Relaxed surfaces of AlFe5Si4 (R-3m)

Miller indices refer to the conventional cell with roughly a = 3.9 Å, c = 23.8 Å. A slab's termination, or an adsorbate's site, needn't be the most stable one. Unless it was free, the lattice is the bulk crystal's, which may come from another functional.

A (11-20) slab (5 Al, 25 Fe and 20 Si atoms), relaxed in r2SCAN:
50
Lattice="6.7186 0 0 2.2395 7.9191 0 0 0 21.898" pbc="T T F"
Al 0 0 6.893
Fe 2.28 0.849 7.053
Si 4.506 1.561 7.075
Fe 6.722 2.44 7.116
Si 2.244 3.167 7.073
Fe 4.479 3.96 7.115
Si 6.715 4.753 7.073
Fe 2.236 5.479 7.116
Si 4.452 6.358 7.075
Fe 6.678 7.07 7.053
Al 3.359 0 8.994
Fe 5.612 0.834 9.011
Si 1.129 1.549 8.975
Fe 3.363 2.423 9.045
Si 5.6 3.171 9.01
Fe 1.12 3.96 9.048
Si 3.358 4.748 9.01
Fe 5.596 5.496 9.045
Si 7.829 6.37 8.975
Fe 3.346 7.085 9.011
Al 0 0 10.949
Fe 2.238 0.85 10.949
Si 4.491 1.543 10.949
Fe 6.717 2.42 10.949
Si 2.239 3.173 10.949
Fe 4.479 3.96 10.949
Si 6.719 4.746 10.949
Fe 2.241 5.499 10.949
Si 4.468 6.376 10.949
Fe 6.72 7.069 10.949
Al 3.359 0 12.904
Fe 5.612 0.834 12.887
Si 1.129 1.549 12.923
Fe 3.363 2.423 12.853
Si 5.6 3.171 12.888
Fe 1.12 3.96 12.85
Si 3.358 4.748 12.888
Fe 5.596 5.496 12.853
Si 7.829 6.37 12.923
Fe 3.346 7.085 12.887
Fe 2.28 0.849 14.845
Si 4.506 1.561 14.823
Fe 6.722 2.44 14.782
Si 2.244 3.167 14.825
Fe 4.479 3.96 14.783
Si 6.715 4.753 14.825
Fe 2.236 5.479 14.782
Si 4.452 6.358 14.823
Fe 6.678 7.07 14.845
Al 0 0 15.005

A (11-20) slab with H added as an adsorbate (5 Al, 25 Fe, 1 H and 20 Si atoms), relaxed in r2SCAN with the first 30 atoms held:
51
Lattice="6.7186 0 0 2.2395 7.9191 0 0 0 21.898" pbc="T T F"
Al 0 0 5.643
Fe 2.28 0.849 5.803
Si 4.506 1.561 5.825
Si 2.244 3.167 5.823
Si 6.715 4.753 5.823
Si 4.452 6.358 5.825
Fe 6.678 7.07 5.803
Fe 6.722 2.44 5.866
Fe 4.479 3.96 5.865
Fe 2.236 5.479 5.866
Al 3.359 0 7.744
Si 1.129 1.549 7.725
Si 7.829 6.37 7.725
Fe 5.612 0.834 7.761
Fe 3.363 2.423 7.795
Si 5.6 3.171 7.76
Fe 1.12 3.96 7.798
Si 3.358 4.748 7.76
Fe 5.596 5.496 7.795
Fe 3.346 7.085 7.761
Al 0 0 9.699
Fe 2.238 0.85 9.699
Si 4.491 1.543 9.699
Fe 6.717 2.42 9.699
Si 2.239 3.173 9.699
Fe 4.479 3.96 9.699
Si 6.719 4.746 9.699
Fe 2.241 5.499 9.699
Si 4.468 6.376 9.699
Fe 6.72 7.069 9.699
Fe 5.618 0.831 11.643
Fe 3.367 2.422 11.607
Si 5.595 3.169 11.635
Fe 7.838 3.962 11.598
Si 3.35 4.75 11.64
Fe 5.585 5.498 11.605
Fe 3.344 7.084 11.648
Si 1.138 1.555 11.664
Si 7.827 6.367 11.657
Al 5.604 7.916 11.653
Fe 6.726 2.44 13.523
Fe 4.456 3.97 13.532
Si 6.676 4.724 13.536
Fe 2.306 0.841 13.589
Si 4.524 1.556 13.592
Si 2.241 3.167 13.579
Fe 2.188 5.491 13.553
Si 4.442 6.366 13.601
Fe 6.702 7.04 13.619
Al 0.04 0.049 13.726
H 8.07 6.649 14.578

A (11-20) slab with H added as an adsorbate (5 Al, 25 Fe, 1 H and 20 Si atoms), relaxed in r2SCAN with the first 30 atoms held:
51
Lattice="6.7186 0 0 2.2395 7.9191 0 0 0 21.898" pbc="T T F"
Al 0 0 5.643
Fe 2.28 0.849 5.803
Si 4.506 1.561 5.825
Si 2.244 3.167 5.823
Si 6.715 4.753 5.823
Si 4.452 6.358 5.825
Fe 6.678 7.07 5.803
Fe 6.722 2.44 5.866
Fe 4.479 3.96 5.865
Fe 2.236 5.479 5.866
Al 3.359 0 7.744
Si 1.129 1.549 7.725
Si 7.829 6.37 7.725
Fe 5.612 0.834 7.761
Fe 3.363 2.423 7.795
Si 5.6 3.171 7.76
Fe 1.12 3.96 7.798
Si 3.358 4.748 7.76
Fe 5.596 5.496 7.795
Fe 3.346 7.085 7.761
Al 0 0 9.699
Fe 2.238 0.85 9.699
Si 4.491 1.543 9.699
Fe 6.717 2.42 9.699
Si 2.239 3.173 9.699
Fe 4.479 3.96 9.699
Si 6.719 4.746 9.699
Fe 2.241 5.499 9.699
Si 4.468 6.376 9.699
Fe 6.72 7.069 9.699
Al 3.362 0.002 11.649
Fe 5.619 0.831 11.641
Fe 3.364 2.421 11.603
Si 5.606 3.173 11.636
Fe 7.833 3.961 11.604
Si 3.347 4.742 11.63
Fe 5.593 5.499 11.61
Fe 3.347 7.088 11.644
Si 1.131 1.551 11.667
Si 7.828 6.369 11.664
Si 4.531 1.588 13.545
Fe 6.741 2.432 13.532
Fe 4.473 3.958 13.523
Fe 2.21 5.491 13.525
Si 4.417 6.305 13.537
Fe 2.316 0.839 13.619
Si 2.242 3.169 13.582
Si 6.697 4.759 13.602
Fe 6.65 7.094 13.619
Al 2.248 7.917 13.798
H 5.313 7.55 14.597

A (11-20) slab with H added as an adsorbate (5 Al, 25 Fe, 1 H and 20 Si atoms), relaxed in r2SCAN with the first 30 atoms held:
51
Lattice="6.7186 0 0 2.2395 7.9191 0 0 0 21.898" pbc="T T F"
Al 0 0 5.643
Fe 2.28 0.849 5.803
Si 4.506 1.561 5.825
Si 2.244 3.167 5.823
Si 6.715 4.753 5.823
Si 4.452 6.358 5.825
Fe 6.678 7.07 5.803
Fe 6.722 2.44 5.866
Fe 4.479 3.96 5.865
Fe 2.236 5.479 5.866
Al 3.359 0 7.744
Si 1.129 1.549 7.725
Si 7.829 6.37 7.725
Fe 5.612 0.834 7.761
Fe 3.363 2.423 7.795
Si 5.6 3.171 7.76
Fe 1.12 3.96 7.798
Si 3.358 4.748 7.76
Fe 5.596 5.496 7.795
Fe 3.346 7.085 7.761
Al 0 0 9.699
Fe 2.238 0.85 9.699
Si 4.491 1.543 9.699
Fe 6.717 2.42 9.699
Si 2.239 3.173 9.699
Fe 4.479 3.96 9.699
Si 6.719 4.746 9.699
Fe 2.241 5.499 9.699
Si 4.468 6.376 9.699
Fe 6.72 7.069 9.699
Al 3.36 0.001 11.647
Fe 5.615 0.834 11.639
Fe 3.37 2.432 11.608
Si 5.618 3.161 11.638
Fe 1.12 3.96 11.601
Si 3.34 4.759 11.638
Fe 5.588 5.489 11.606
Fe 3.344 7.085 11.639
Si 1.132 1.551 11.677
Si 7.827 6.369 11.677
Fe 6.742 2.451 13.534
Fe 2.216 5.471 13.534
Fe 2.28 0.825 13.585
Si 4.502 1.577 13.578
Si 2.272 3.149 13.587
Fe 4.478 3.959 13.56
Si 6.683 4.773 13.588
Si 4.458 6.344 13.577
Fe 6.679 7.094 13.586
Al 0.001 0.002 13.761
H 4.486 3.956 15.069

A (11-20) slab with S added as an adsorbate (5 Al, 25 Fe, 1 S and 20 Si atoms), relaxed in r2SCAN with the first 30 atoms held:
51
Lattice="6.7186 0 0 2.2395 7.9191 0 0 0 21.898" pbc="T T F"
Al 0 0 5.643
Fe 2.28 0.849 5.803
Si 4.506 1.561 5.825
Si 2.244 3.167 5.823
Si 6.715 4.753 5.823
Si 4.452 6.358 5.825
Fe 6.678 7.07 5.803
Fe 6.722 2.44 5.866
Fe 4.479 3.96 5.865
Fe 2.236 5.479 5.866
Al 3.359 0 7.744
Si 1.129 1.549 7.725
Si 7.829 6.37 7.725
Fe 5.612 0.834 7.761
Fe 3.363 2.423 7.795
Si 5.6 3.171 7.76
Fe 1.12 3.96 7.798
Si 3.358 4.748 7.76
Fe 5.596 5.496 7.795
Fe 3.346 7.085 7.761
Al 0 0 9.699
Fe 2.238 0.85 9.699
Si 4.491 1.543 9.699
Fe 6.717 2.42 9.699
Si 2.239 3.173 9.699
Fe 4.479 3.96 9.699
Si 6.719 4.746 9.699
Fe 2.241 5.499 9.699
Si 4.468 6.376 9.699
Fe 6.72 7.069 9.699
Fe 3.372 2.419 11.6
Si 5.593 3.166 11.625
Fe 1.126 3.967 11.594
Si 3.353 4.741 11.627
Fe 5.58 5.507 11.599
Al 5.598 7.916 11.641
Fe 5.618 0.817 11.666
Si 1.137 1.555 11.666
Si 7.822 6.362 11.676
Fe 3.326 7.075 11.673
Fe 6.73 2.468 13.51
Fe 4.452 3.984 13.521
Si 6.649 4.725 13.502
Fe 2.335 0.846 13.571
Si 4.531 1.582 13.584
Si 2.25 3.157 13.571
Fe 2.164 5.461 13.597
Si 4.446 6.362 13.595
Fe 6.682 7.027 13.658
Al 0.079 0.101 13.807
S 8.109 6.647 15.321

A (11-20) slab with S added as an adsorbate (5 Al, 25 Fe, 1 S and 20 Si atoms), relaxed in r2SCAN with the first 30 atoms held:
51
Lattice="6.7186 0 0 2.2395 7.9191 0 0 0 21.898" pbc="T T F"
Al 0 0 5.643
Fe 2.28 0.849 5.803
Si 4.506 1.561 5.825
Si 2.244 3.167 5.823
Si 6.715 4.753 5.823
Si 4.452 6.358 5.825
Fe 6.678 7.07 5.803
Fe 6.722 2.44 5.866
Fe 4.479 3.96 5.865
Fe 2.236 5.479 5.866
Al 3.359 0 7.744
Si 1.129 1.549 7.725
Si 7.829 6.37 7.725
Fe 5.612 0.834 7.761
Fe 3.363 2.423 7.795
Si 5.6 3.171 7.76
Fe 1.12 3.96 7.798
Si 3.358 4.748 7.76
Fe 5.596 5.496 7.795
Fe 3.346 7.085 7.761
Al 0 0 9.699
Fe 2.238 0.85 9.699
Si 4.491 1.543 9.699
Fe 6.717 2.42 9.699
Si 2.239 3.173 9.699
Fe 4.479 3.96 9.699
Si 6.719 4.746 9.699
Fe 2.241 5.499 9.699
Si 4.468 6.376 9.699
Fe 6.72 7.069 9.699
Fe 5.628 0.82 11.632
Fe 3.356 2.42 11.594
Si 5.603 3.171 11.626
Fe 7.82 3.967 11.595
Si 3.34 4.738 11.625
Fe 5.586 5.508 11.634
Si 7.833 6.37 11.647
Al 3.365 0.006 11.672
Si 1.128 1.561 11.657
Fe 3.362 7.088 11.671
Si 4.56 1.592 13.509
Fe 6.737 2.439 13.523
Fe 4.457 3.923 13.514
Fe 2.174 5.49 13.506
Fe 2.333 0.909 13.646
Si 2.225 3.192 13.562
Si 6.669 4.757 13.6
Si 4.378 6.225 13.586
Fe 6.698 7.122 13.653
Al 0.033 0.011 13.782
S 5.164 7.404 15.249

A (1 0 -1 10) slab (5 Al, 25 Fe and 20 Si atoms), relaxed in r2SCAN:
50
Lattice="3.879 0 0 0 13.715 0 0 0 21.9967" pbc="T T F"
Al 1.939 8.178 6.951
Si 1.939 0.066 7.094
Si 1.939 2.762 7.105
Si 1.939 5.445 7.117
Fe 0 9.647 7.068
Si 1.939 10.976 7.137
Fe 0 12.421 7.084
Fe 0 1.404 7.171
Fe 0 4.091 7.202
Fe 0 6.735 7.175
Si 0 8.237 8.956
Al 0 10.975 9.02
Fe 1.939 12.385 9.024
Fe 1.939 1.421 9.061
Si 0 2.753 9.075
Fe 1.939 4.115 9.118
Si 0 5.481 9.081
Fe 1.939 6.834 9.114
Fe 1.939 9.547 9.082
Si 0 13.714 9.066
Si 1.939 10.983 10.938
Al 1.939 0.001 10.998
Fe 0 1.409 10.972
Fe 0 4.154 10.987
Si 1.939 5.499 11.011
Fe 0 6.859 10.998
Si 1.939 8.219 10.986
Fe 0 9.564 11.01
Fe 0 12.309 11.025
Si 1.939 2.735 11.059
Si 0 0.004 12.93
Fe 1.939 4.171 12.914
Fe 1.939 6.884 12.883
Si 0 8.237 12.916
Fe 1.939 9.603 12.879
Si 0 10.964 12.922
Fe 1.939 12.297 12.936
Fe 1.939 1.333 12.973
Al 0 2.743 12.976
Si 0 5.481 13.041
Fe 0 6.983 14.822
Fe 0 9.627 14.794
Fe 0 12.314 14.826
Fe 0 1.296 14.913
Si 1.939 2.742 14.859
Fe 0 4.071 14.929
Si 1.939 8.273 14.88
Si 1.939 10.956 14.891
Si 1.939 13.652 14.903
Al 1.939 5.54 15.045

A (1 0 -1 10) slab with H added as an adsorbate (10 Al, 50 Fe, 1 H and 40 Si atoms), relaxed in r2SCAN with the first 60 atoms held:
101
Lattice="7.758 0 0 0 13.715 0 0 0 21.9967" pbc="T T F"
Al 1.939 8.178 5.701
Al 5.818 8.178 5.701
Si 1.939 0.066 5.844
Si 5.818 0.066 5.844
Fe 0 9.647 5.818
Fe 3.879 9.647 5.818
Fe 0 12.421 5.834
Fe 3.879 12.421 5.834
Fe 0 1.404 5.921
Fe 3.879 1.404 5.921
Si 1.939 2.762 5.855
Si 5.818 2.762 5.855
Si 1.939 5.445 5.867
Si 5.818 5.445 5.867
Fe 0 6.735 5.925
Fe 3.879 6.735 5.925
Si 1.939 10.976 5.887
Si 5.818 10.976 5.887
Fe 0 4.091 5.952
Fe 3.879 4.091 5.952
Si 0 8.237 7.706
Si 3.879 8.237 7.706
Fe 1.939 1.421 7.811
Fe 5.818 1.421 7.811
Si 0 2.753 7.825
Si 3.879 2.753 7.825
Si 0 5.481 7.831
Si 3.879 5.481 7.831
Fe 1.939 9.547 7.832
Fe 5.818 9.547 7.832
Al 0 10.975 7.77
Al 3.879 10.975 7.77
Fe 1.939 12.385 7.774
Fe 5.818 12.385 7.774
Si 0 13.714 7.816
Si 3.879 13.714 7.816
Fe 1.939 4.115 7.868
Fe 5.818 4.115 7.868
Fe 1.939 6.834 7.864
Fe 5.818 6.834 7.864
Al 1.939 0.001 9.748
Al 5.818 0.001 9.748
Fe 0 1.409 9.722
Fe 3.879 1.409 9.722
Fe 0 4.154 9.737
Fe 3.879 4.154 9.737
Fe 0 6.859 9.748
Fe 3.879 6.859 9.748
Si 1.939 8.219 9.736
Si 5.818 8.219 9.736
Si 1.939 10.983 9.688
Si 5.818 10.983 9.688
Si 1.939 2.735 9.809
Si 5.818 2.735 9.809
Si 1.939 5.499 9.761
Si 5.818 5.499 9.761
Fe 0 9.564 9.76
Fe 3.879 9.564 9.76
Fe 0 12.309 9.775
Fe 3.879 12.309 9.775
Fe 1.938 6.883 11.636
Fe 5.82 6.883 11.636
Fe 1.939 9.601 11.633
Fe 5.819 9.601 11.633
Si 0 0.005 11.682
Si 3.879 0.004 11.681
Fe 1.938 1.334 11.727
Fe 5.82 1.334 11.727
Al 0 2.748 11.723
Al 3.879 2.741 11.723
Fe 1.94 4.174 11.668
Fe 5.818 4.174 11.667
Si 0 8.233 11.657
Si 3.879 8.24 11.659
Si 0 10.962 11.674
Si 3.879 10.962 11.672
Fe 1.939 12.296 11.689
Fe 5.819 12.296 11.689
Si 0 5.484 11.754
Si 3.879 5.481 11.779
Fe 0 9.594 13.539
Fe 3.879 9.618 13.547
Si 1.936 2.749 13.618
Si 5.822 2.749 13.618
Fe 0 6.95 13.587
Fe 3.879 6.996 13.561
Si 1.936 8.261 13.65
Si 5.823 8.261 13.65
Si 1.938 10.945 13.64
Si 5.82 10.944 13.64
Fe 0 12.311 13.577
Fe 3.879 12.309 13.579
Fe 0 1.318 13.663
Fe 3.879 1.297 13.663
Fe 0 4.108 13.691
Fe 3.879 4.062 13.674
Si 1.939 13.655 13.652
Si 5.819 13.655 13.653
Al 1.982 5.541 13.774
Al 5.776 5.541 13.774
H 0.001 5.56 14.583

A (1 0 -1 10) slab with H added as an adsorbate (10 Al, 50 Fe, 1 H and 40 Si atoms), relaxed in r2SCAN with the first 60 atoms held:
101
Lattice="7.758 0 0 0 13.715 0 0 0 21.9967" pbc="T T F"
Al 1.939 8.178 5.701
Al 5.818 8.178 5.701
Si 1.939 0.066 5.844
Si 5.818 0.066 5.844
Fe 0 9.647 5.818
Fe 3.879 9.647 5.818
Fe 0 12.421 5.834
Fe 3.879 12.421 5.834
Fe 0 1.404 5.921
Fe 3.879 1.404 5.921
Si 1.939 2.762 5.855
Si 5.818 2.762 5.855
Si 1.939 5.445 5.867
Si 5.818 5.445 5.867
Fe 0 6.735 5.925
Fe 3.879 6.735 5.925
Si 1.939 10.976 5.887
Si 5.818 10.976 5.887
Fe 0 4.091 5.952
Fe 3.879 4.091 5.952
Si 0 8.237 7.706
Si 3.879 8.237 7.706
Fe 1.939 1.421 7.811
Fe 5.818 1.421 7.811
Si 0 2.753 7.825
Si 3.879 2.753 7.825
Si 0 5.481 7.831
Si 3.879 5.481 7.831
Fe 1.939 9.547 7.832
Fe 5.818 9.547 7.832
Al 0 10.975 7.77
Al 3.879 10.975 7.77
Fe 1.939 12.385 7.774
Fe 5.818 12.385 7.774
Si 0 13.714 7.816
Si 3.879 13.714 7.816
Fe 1.939 4.115 7.868
Fe 5.818 4.115 7.868
Fe 1.939 6.834 7.864
Fe 5.818 6.834 7.864
Al 1.939 0.001 9.748
Al 5.818 0.001 9.748
Fe 0 1.409 9.722
Fe 3.879 1.409 9.722
Fe 0 4.154 9.737
Fe 3.879 4.154 9.737
Fe 0 6.859 9.748
Fe 3.879 6.859 9.748
Si 1.939 8.219 9.736
Si 5.818 8.219 9.736
Si 1.939 10.983 9.688
Si 5.818 10.983 9.688
Si 1.939 2.735 9.809
Si 5.818 2.735 9.809
Si 1.939 5.499 9.761
Si 5.818 5.499 9.761
Fe 0 9.564 9.76
Fe 3.879 9.564 9.76
Fe 0 12.309 9.775
Fe 3.879 12.309 9.775
Fe 1.939 6.883 11.635
Fe 5.819 6.884 11.636
Fe 1.94 9.603 11.631
Fe 5.819 9.603 11.633
Si 0 0.001 11.676
Fe 1.941 1.332 11.726
Fe 5.812 1.331 11.723
Al 7.756 2.747 11.721
Al 3.879 2.75 11.725
Fe 1.94 4.171 11.665
Fe 5.817 4.174 11.664
Si 0 8.237 11.668
Si 3.879 8.236 11.668
Si 0.002 10.965 11.672
Si 3.879 10.961 11.675
Fe 1.942 12.298 11.687
Fe 5.818 12.294 11.687
Si 3.88 13.706 11.669
Si 0.001 5.479 11.79
Si 3.878 5.482 11.793
Fe 3.876 9.625 13.548
Fe 7.756 9.633 13.55
Fe 7.747 1.294 13.642
Si 1.938 2.718 13.623
Si 5.816 2.739 13.609
Fe 0 6.977 13.575
Fe 3.879 6.979 13.575
Si 1.937 8.268 13.62
Si 5.82 8.27 13.627
Si 1.937 10.967 13.639
Si 5.823 10.966 13.643
Fe 0.008 12.326 13.577
Fe 3.878 12.319 13.57
Fe 3.871 1.297 13.69
Fe 0.007 4.065 13.675
Fe 3.878 4.07 13.678
Si 1.943 13.689 13.669
Si 5.812 13.659 13.659
Al 1.939 5.529 13.802
Al 5.821 5.529 13.799
H 3.474 1.324 15.15

A (1 0 -1 10) slab with S added as an adsorbate (10 Al, 50 Fe, 1 S and 40 Si atoms), relaxed in r2SCAN with the first 60 atoms held:
101
Lattice="7.758 0 0 0 13.715 0 0 0 21.9967" pbc="T T F"
Al 1.939 8.178 5.701
Al 5.818 8.178 5.701
Si 1.939 0.066 5.844
Si 5.818 0.066 5.844
Fe 0 9.647 5.818
Fe 3.879 9.647 5.818
Fe 0 12.421 5.834
Fe 3.879 12.421 5.834
Fe 0 1.404 5.921
Fe 3.879 1.404 5.921
Si 1.939 2.762 5.855
Si 5.818 2.762 5.855
Si 1.939 5.445 5.867
Si 5.818 5.445 5.867
Fe 0 6.735 5.925
Fe 3.879 6.735 5.925
Si 1.939 10.976 5.887
Si 5.818 10.976 5.887
Fe 0 4.091 5.952
Fe 3.879 4.091 5.952
Si 0 8.237 7.706
Si 3.879 8.237 7.706
Fe 1.939 1.421 7.811
Fe 5.818 1.421 7.811
Si 0 2.753 7.825
Si 3.879 2.753 7.825
Si 0 5.481 7.831
Si 3.879 5.481 7.831
Fe 1.939 9.547 7.832
Fe 5.818 9.547 7.832
Al 0 10.975 7.77
Al 3.879 10.975 7.77
Fe 1.939 12.385 7.774
Fe 5.818 12.385 7.774
Si 0 13.714 7.816
Si 3.879 13.714 7.816
Fe 1.939 4.115 7.868
Fe 5.818 4.115 7.868
Fe 1.939 6.834 7.864
Fe 5.818 6.834 7.864
Al 1.939 0.001 9.748
Al 5.818 0.001 9.748
Fe 0 1.409 9.722
Fe 3.879 1.409 9.722
Fe 0 4.154 9.737
Fe 3.879 4.154 9.737
Fe 0 6.859 9.748
Fe 3.879 6.859 9.748
Si 1.939 8.219 9.736
Si 5.818 8.219 9.736
Si 1.939 10.983 9.688
Si 5.818 10.983 9.688
Si 1.939 2.735 9.809
Si 5.818 2.735 9.809
Si 1.939 5.499 9.761
Si 5.818 5.499 9.761
Fe 0 9.564 9.76
Fe 3.879 9.564 9.76
Fe 0 12.309 9.775
Fe 3.879 12.309 9.775
Fe 1.92 6.885 11.648
Fe 5.838 6.885 11.648
Si 0 8.251 11.645
Fe 1.939 9.605 11.631
Fe 5.819 9.605 11.631
Si 0 0.003 11.68
Si 3.879 0.002 11.678
Fe 1.939 1.331 11.724
Fe 5.819 1.331 11.724
Al 0 2.734 11.71
Al 3.879 2.738 11.717
Fe 1.929 4.173 11.679
Fe 5.829 4.173 11.679
Si 3.879 8.243 11.655
Si 0 10.967 11.675
Si 3.879 10.966 11.67
Fe 1.939 12.298 11.689
Fe 5.819 12.298 11.689
Si 0 5.485 11.753
Si 3.879 5.48 11.768
Fe 3.879 6.996 13.546
Fe 0 9.59 13.532
Fe 3.879 9.628 13.544
Si 1.944 2.732 13.616
Si 5.814 2.732 13.616
Fe 0 6.947 13.625
Si 1.949 8.274 13.643
Si 5.809 8.274 13.643
Si 1.938 10.954 13.637
Si 5.82 10.954 13.637
Fe 0 12.316 13.576
Fe 3.879 12.315 13.578
Fe 0 1.328 13.657
Fe 3.879 1.288 13.657
Fe 0 4.102 13.716
Fe 3.879 4.055 13.658
Si 1.936 13.657 13.655
Si 5.822 13.657 13.655
Al 2.008 5.535 13.822
Al 5.75 5.535 13.822
S 0 5.567 15.325
